Relaxed crystal structures

KZn4AsP2 (R-3m), relaxed in r2SCAN:
{"group": "R-3m", "cell": {"a": 4.054, "c": 34.701}, "sites": [["K", "3b", 0, 0, 0.5], ["Zn", "6c", 0, 0, 0.0886], ["Zn", "6c", 0, 0, 0.3018], ["As", "3a", 0, 0, 0], ["P", "6c", 0, 0, 0.234]]}

RbZn4AsP2 (R-3m), relaxed in r2SCAN:
{"group": "R-3m", "cell": {"a": 4.063, "c": 35.739}, "sites": [["Rb", "3b", 0, 0, 0.5], ["Zn", "6c", 0, 0, 0.0858], ["Zn", "6c", 0, 0, 0.3028], ["As", "3a", 0, 0, 0], ["P", "6c", 0, 0, 0.237]]}

KZn4AsP2 (R-3m), relaxed in PBEsol:
{"group": "R-3m", "cell": {"a": 4.032, "c": 34.286}, "sites": [["K", "3b", 0, 0, 0.5], ["Zn", "6c", 0, 0, 0.0874], ["Zn", "6c", 0, 0, 0.3016], ["As", "3a", 0, 0, 0], ["P", "6c", 0, 0, 0.2334]]}

RbZn4SbP2 (R-3m), relaxed in r2SCAN:
{"group": "R-3m", "cell": {"a": 4.142, "c": 36.759}, "sites": [["Rb", "3b", 0, 0, 0.5], ["Zn", "6c", 0, 0, 0.0892], ["Zn", "6c", 0, 0, 0.2988], ["Sb", "3a", 0, 0, 0], ["P", "6c", 0, 0, 0.2348]]}

KMg2Zn2P3 (R-3m), relaxed in PBEsol:
{"group": "R-3m", "cell": {"a": 4.035, "c": 35.925}, "sites": [["K", "3b", 0, 0, 0.5], ["Zn", "6c", 0, 0, 0.0919], ["Mg", "6c", 0, 0, 0.3016], ["P", "3a", 0, 0, 0], ["P", "6c", 0, 0, 0.2317]]}

NaMgZn3P3 (R3m), relaxed in PBEsol:
{"group": "R3m", "cell": {"a": 3.99, "c": 32.854}, "sites": [["Na", "3a", 0, 0, 0.5049], ["Zn", "3a", 0, 0, 0.1007], ["Zn", "3a", 0, 0, 0.9085], ["Mg", "3a", 0, 0, 0.7003], ["Zn", "3a", 0, 0, 0.3016], ["P", "3a", 0, 0, -0.0028], ["P", "3a", 0, 0, 0.7768], ["P", "3a", 0, 0, 0.2297]]}

KZn4AsP2 (R3m), relaxed in r2SCAN:
{"group": "R3m", "cell": {"a": 4.066, "c": 34.352}, "sites": [["K", "3a", 0, 0, 0.5029], ["Zn", "3a", 0, 0, 0.0846], ["Zn", "3a", 0, 0, 0.9154], ["Zn", "3a", 0, 0, 0.698], ["Zn", "3a", 0, 0, 0.3064], ["P", "3a", 0, 0, 0.0022], ["As", "3a", 0, 0, 0.7688], ["P", "3a", 0, 0, 0.2381]]}
